Relaxed structures from a DFT study of the reaction Te (adatom) + Si (top layer) → Te (top layer) + Si (adatom) (incorporation of an adatom) on clean Si(001)-2×1

They can include metastable forms and reference structures, such as a clean host or a free molecule. Learned potentials proposed many of the starting structures, and made any amorphous part.

A slab (H32Si112Te), relaxed in r2SCAN+rVV10 with the first 64 atoms held:
145
Lattice="15.3748 0 0 0 15.3748 0 0 0 25" pbc="T T F"
H 1.922 0.789 6
H 5.766 0.789 6
H 9.609 0.789 6
H 13.453 0.789 6
H 1.922 3.055 6
H 5.766 3.055 6
H 9.609 3.055 6
H 13.453 3.055 6
H 1.922 4.633 6
H 5.766 4.633 6
H 9.609 4.633 6
H 13.453 4.633 6
H 1.922 6.899 6
H 5.766 6.899 6
H 9.609 6.899 6
H 13.453 6.899 6
H 1.922 8.476 6
H 5.766 8.476 6
H 9.609 8.476 6
H 13.453 8.476 6
H 1.922 10.742 6
H 5.766 10.742 6
H 9.609 10.742 6
H 13.453 10.742 6
H 1.922 12.32 6
H 5.766 12.32 6
H 9.609 12.32 6
H 13.453 12.32 6
H 1.922 14.586 6
H 5.766 14.586 6
H 9.609 14.586 6
H 13.453 14.586 6
Si 1.922 1.922 6.968
Si 5.766 1.922 6.968
Si 9.609 1.922 6.968
Si 13.453 1.922 6.968
Si 1.922 5.766 6.968
Si 5.766 5.766 6.968
Si 9.609 5.766 6.968
Si 13.453 5.766 6.968
Si 1.922 9.609 6.968
Si 5.766 9.609 6.968
Si 9.609 9.609 6.968
Si 13.453 9.609 6.968
Si 1.922 13.453 6.968
Si 5.766 13.453 6.968
Si 9.609 13.453 6.968
Si 13.453 13.453 6.968
Si 0 1.922 8.327
Si 3.844 1.922 8.327
Si 7.687 1.922 8.327
Si 11.531 1.922 8.327
Si 0 5.766 8.327
Si 3.844 5.766 8.327
Si 7.687 5.766 8.327
Si 11.531 5.766 8.327
Si 0 9.609 8.327
Si 3.844 9.609 8.327
Si 7.687 9.609 8.327
Si 11.531 9.609 8.327
Si 0 13.453 8.327
Si 3.844 13.453 8.327
Si 7.687 13.453 8.327
Si 11.531 13.453 8.327
Si 0.003 0.011 9.663
Si 3.903 0.002 9.674
Si 7.669 0.003 9.683
Si 11.585 -0.001 9.677
Si 3.861 3.845 9.683
Si 7.649 3.838 9.704
Si 11.547 3.837 9.696
Si 15.309 3.843 9.684
Si 3.899 7.686 9.679
Si 7.675 7.689 9.692
Si 11.588 7.69 9.689
Si 15.341 7.692 9.698
Si 3.853 11.528 9.678
Si 7.633 11.528 9.689
Si 11.542 11.534 9.684
Si 15.324 11.522 9.664
Si 1.954 0 10.939
Si 1.892 3.848 10.938
Si 1.946 7.691 10.941
Si 1.888 11.527 10.939
Si 9.632 15.35 10.949
Si 9.601 3.827 11.004
Si 9.641 7.703 10.963
Si 9.583 11.505 10.968
Si 13.502 0.034 11.086
Si 5.74 3.846 11.138
Si 5.784 7.684 11.133
Si 5.727 11.519 11.124
Si 13.444 11.504 11.098
Si 5.783 15.373 11.126
Si 13.422 3.852 11.151
Si 13.458 7.714 11.17
Si 1.922 1.925 12.261
Si 9.642 1.862 12.323
Si 1.918 5.769 12.267
Si 9.631 5.785 12.289
Si 1.911 9.61 12.275
Si 9.641 9.606 12.318
Si 9.539 13.438 12.28
Si 1.902 13.451 12.262
Si 13.524 13.466 12.404
Si 5.738 1.919 12.533
Si 13.47 1.916 12.549
Si 5.749 9.599 12.537
Si 5.712 13.446 12.514
Si 5.754 5.767 12.552
Si 13.44 5.777 12.559
Si 13.4 9.644 12.594
Si 11.504 13.478 13.564
Si 7.821 5.637 13.741
Si 7.801 9.771 13.722
Si 3.725 1.81 13.805
Si 0.115 2.035 13.798
Si 7.755 1.998 13.795
Si 0.101 5.667 13.799
Si 3.729 5.875 13.809
Si 11.425 5.921 13.838
Si 3.73 9.502 13.806
Si 0.083 9.73 13.803
Si 0.077 13.349 13.792
Si 7.696 13.274 13.789
Si 3.71 13.554 13.79
Si 11.479 1.807 13.87
Si 11.377 9.655 13.911
Si 2.846 3.844 14.537
Si 10.565 3.864 14.543
Si 0.974 7.702 14.538
Si 2.831 11.527 14.533
Si 8.501 15.306 14.517
Si 0.976 15.37 14.526
Si 10.566 11.677 14.974
Si 10.796 15.219 15.061
Si 8.333 3.829 15.187
Si 0.622 3.851 15.26
Si 3.2 7.691 15.263
Te 8.267 7.704 15.275
Si 0.602 11.543 15.26
Si 8.185 11.512 15.28
Si 3.201 15.364 15.259
Si 11.018 7.752 15.371
Si 11.985 13.311 15.903

A slab (H32Si112Te), relaxed in r2SCAN+rVV10 with the first 64 atoms held:
145
Lattice="15.3748 0 0 0 15.3748 0 0 0 25" pbc="T T F"
H 1.922 0.789 6
H 5.766 0.789 6
H 9.609 0.789 6
H 13.453 0.789 6
H 1.922 3.055 6
H 5.766 3.055 6
H 9.609 3.055 6
H 13.453 3.055 6
H 1.922 4.633 6
H 5.766 4.633 6
H 9.609 4.633 6
H 13.453 4.633 6
H 1.922 6.899 6
H 5.766 6.899 6
H 9.609 6.899 6
H 13.453 6.899 6
H 1.922 8.476 6
H 5.766 8.476 6
H 9.609 8.476 6
H 13.453 8.476 6
H 1.922 10.742 6
H 5.766 10.742 6
H 9.609 10.742 6
H 13.453 10.742 6
H 1.922 12.32 6
H 5.766 12.32 6
H 9.609 12.32 6
H 13.453 12.32 6
H 1.922 14.586 6
H 5.766 14.586 6
H 9.609 14.586 6
H 13.453 14.586 6
Si 1.922 1.922 6.968
Si 5.766 1.922 6.968
Si 9.609 1.922 6.968
Si 13.453 1.922 6.968
Si 1.922 5.766 6.968
Si 5.766 5.766 6.968
Si 9.609 5.766 6.968
Si 13.453 5.766 6.968
Si 1.922 9.609 6.968
Si 5.766 9.609 6.968
Si 9.609 9.609 6.968
Si 13.453 9.609 6.968
Si 1.922 13.453 6.968
Si 5.766 13.453 6.968
Si 9.609 13.453 6.968
Si 13.453 13.453 6.968
Si 0 1.922 8.327
Si 3.844 1.922 8.327
Si 7.687 1.922 8.327
Si 11.531 1.922 8.327
Si 0 5.766 8.327
Si 3.844 5.766 8.327
Si 7.687 5.766 8.327
Si 11.531 5.766 8.327
Si 0 9.609 8.327
Si 3.844 9.609 8.327
Si 7.687 9.609 8.327
Si 11.531 9.609 8.327
Si 0 13.453 8.327
Si 3.844 13.453 8.327
Si 7.687 13.453 8.327
Si 11.531 13.453 8.327
Si 3.902 0 9.679
Si 7.683 0.004 9.7
Si 11.583 0.004 9.696
Si 15.341 0.005 9.699
Si 3.858 3.842 9.681
Si 7.63 3.843 9.685
Si 11.545 3.84 9.679
Si 15.329 3.832 9.663
Si 0.001 7.698 9.666
Si 3.902 7.689 9.677
Si 7.662 7.69 9.679
Si 11.584 7.688 9.676
Si 3.859 11.532 9.682
Si 7.643 11.524 9.698
Si 11.55 11.528 9.688
Si 15.305 11.529 9.689
Si 1.947 0.004 10.938
Si 1.892 3.841 10.939
Si 1.953 7.687 10.942
Si 9.626 7.669 10.938
Si 1.889 11.534 10.94
Si 9.645 0.024 10.99
Si 9.584 3.825 10.951
Si 9.604 11.513 10.979
Si 5.788 0.004 11.135
Si 5.732 3.836 11.131
Si 13.447 3.806 11.092
Si 5.784 7.688 11.133
Si 13.495 7.713 11.089
Si 5.738 11.539 11.137
Si 13.457 0.021 11.173
Si 13.413 11.533 11.159
Si 1.913 1.923 12.271
Si 9.627 1.947 12.341
Si 1.908 5.764 12.266
Si 9.548 5.754 12.25
Si 1.915 9.611 12.265
Si 9.621 9.561 12.292
Si 9.609 13.45 12.286
Si 1.916 13.456 12.265
Si 13.521 5.762 12.394
Si 5.759 1.92 12.546
Si 5.73 5.764 12.529
Si 5.737 9.613 12.538
Si 5.758 13.46 12.546
Si 13.412 1.951 12.601
Si 13.449 9.591 12.56
Si 13.441 13.46 12.569
Si 11.493 5.766 13.553
Si 7.767 5.557 13.727
Si 7.795 9.771 13.731
Si 3.733 1.817 13.8
Si 0.094 2.039 13.805
Si 7.766 2.07 13.816
Si 0.077 5.655 13.789
Si 3.719 5.867 13.799
Si 3.721 9.5 13.81
Si 0.103 9.718 13.805
Si 0.105 13.354 13.803
Si 7.785 13.384 13.794
Si 3.731 13.564 13.801
Si 11.415 13.578 13.835
Si 11.386 1.978 13.917
Si 11.424 9.499 13.861
Si 0.989 0.012 14.537
Si 8.647 0.048 14.549
Si 2.836 3.84 14.537
Si 0.966 7.678 14.531
Si 2.846 11.536 14.537
Si 10.504 11.55 14.568
Si 10.569 3.991 14.979
Si 10.823 7.506 15.064
Si 10.859 0.049 15.233
Te 8.156 7.674 15.244
Si 8.279 11.547 15.22
Si 3.214 0.004 15.26
Si 0.605 3.854 15.262
Si 8.194 3.869 15.314
Si 3.193 7.678 15.263
Si 0.622 11.537 15.262
Si 11.973 5.645 15.913

A slab (H32Si112Te), relaxed in r2SCAN+rVV10 with the first 64 atoms held:
145
Lattice="15.3748 0 0 0 15.3748 0 0 0 25" pbc="T T F"
H 1.922 0.789 6
H 5.766 0.789 6
H 9.609 0.789 6
H 13.453 0.789 6
H 1.922 3.055 6
H 5.766 3.055 6
H 9.609 3.055 6
H 13.453 3.055 6
H 1.922 4.633 6
H 5.766 4.633 6
H 9.609 4.633 6
H 13.453 4.633 6
H 1.922 6.899 6
H 5.766 6.899 6
H 9.609 6.899 6
H 13.453 6.899 6
H 1.922 8.476 6
H 5.766 8.476 6
H 9.609 8.476 6
H 13.453 8.476 6
H 1.922 10.742 6
H 5.766 10.742 6
H 9.609 10.742 6
H 13.453 10.742 6
H 1.922 12.32 6
H 5.766 12.32 6
H 9.609 12.32 6
H 13.453 12.32 6
H 1.922 14.586 6
H 5.766 14.586 6
H 9.609 14.586 6
H 13.453 14.586 6
Si 1.922 1.922 6.968
Si 5.766 1.922 6.968
Si 9.609 1.922 6.968
Si 13.453 1.922 6.968
Si 1.922 5.766 6.968
Si 5.766 5.766 6.968
Si 9.609 5.766 6.968
Si 13.453 5.766 6.968
Si 1.922 9.609 6.968
Si 5.766 9.609 6.968
Si 9.609 9.609 6.968
Si 13.453 9.609 6.968
Si 1.922 13.453 6.968
Si 5.766 13.453 6.968
Si 9.609 13.453 6.968
Si 13.453 13.453 6.968
Si 0 1.922 8.327
Si 3.844 1.922 8.327
Si 7.687 1.922 8.327
Si 11.531 1.922 8.327
Si 0 5.766 8.327
Si 3.844 5.766 8.327
Si 7.687 5.766 8.327
Si 11.531 5.766 8.327
Si 0 9.609 8.327
Si 3.844 9.609 8.327
Si 7.687 9.609 8.327
Si 11.531 9.609 8.327
Si 0 13.453 8.327
Si 3.844 13.453 8.327
Si 7.687 13.453 8.327
Si 11.531 13.453 8.327
Si 3.863 -0.001 9.69
Si 3.895 3.841 9.676
Si 11.583 3.847 9.695
Si 15.34 3.847 9.696
Si 7.68 3.85 9.696
Si 3.864 7.687 9.681
Si 7.637 7.687 9.682
Si 11.56 7.687 9.668
Si 15.339 7.674 9.658
Si 3.899 11.533 9.674
Si 7.664 11.535 9.684
Si 11.579 11.531 9.68
Si 15.372 11.541 9.67
Si 7.642 15.368 9.703
Si 11.538 15.373 9.696
Si 15.3 15.371 9.691
Si 1.887 -0.002 10.94
Si 1.943 3.841 10.94
Si 1.899 7.687 10.94
Si 9.601 7.711 10.932
Si 1.952 11.533 10.943
Si 9.641 3.869 10.987
Si 9.625 11.553 10.952
Si 9.593 15.358 10.996
Si 5.784 3.827 11.127
Si 13.459 7.65 11.082
Si 5.743 7.694 11.131
Si 5.776 11.545 11.128
Si 13.49 11.559 11.094
Si 13.458 3.847 11.17
Si 5.74 15.363 11.151
Si 13.408 15.362 11.161
Si 9.553 9.623 12.249
Si 1.914 1.92 12.267
Si 9.611 1.931 12.296
Si 1.914 5.763 12.263
Si 9.666 5.829 12.286
Si 1.908 9.608 12.268
Si 9.584 13.429 12.34
Si 1.914 13.454 12.272
Si 13.527 9.596 12.387
Si 5.712 5.758 12.514
Si 5.726 9.618 12.527
Si 5.756 1.917 12.554
Si 13.438 1.913 12.57
Si 13.434 5.787 12.58
Si 5.773 13.446 12.567
Si 13.426 13.428 12.578
Si 11.501 9.589 13.544
Si 7.778 5.722 13.677
Si 7.764 9.832 13.715
Si 0.1 1.809 13.807
Si 7.778 1.786 13.819
Si 3.726 2.023 13.803
Si 11.411 2 13.836
Si 3.716 5.653 13.81
Si 0.102 5.877 13.803
Si 0.077 9.5 13.788
Si 3.719 9.723 13.803
Si 3.732 13.336 13.804
Si 7.789 13.392 13.837
Si 0.093 13.557 13.8
Si 11.403 5.775 13.888
Si 11.411 13.297 13.896
Si 0.979 3.842 14.539
Si 2.836 7.692 14.531
Si 0.964 11.524 14.531
Si 2.849 15.363 14.539
Si 8.713 3.772 14.565
Si 10.497 15.341 14.582
Si 10.888 7.834 15.03
Si 10.523 11.343 14.995
Si 10.917 3.863 15.243
Si 8.277 15.303 15.182
Si 3.204 3.835 15.266
Si 0.608 7.695 15.257
Te 8.216 7.715 15.261
Si 3.189 11.528 15.267
Si 8.159 11.531 15.269
Si 0.624 15.368 15.262
Si 11.976 9.733 15.9
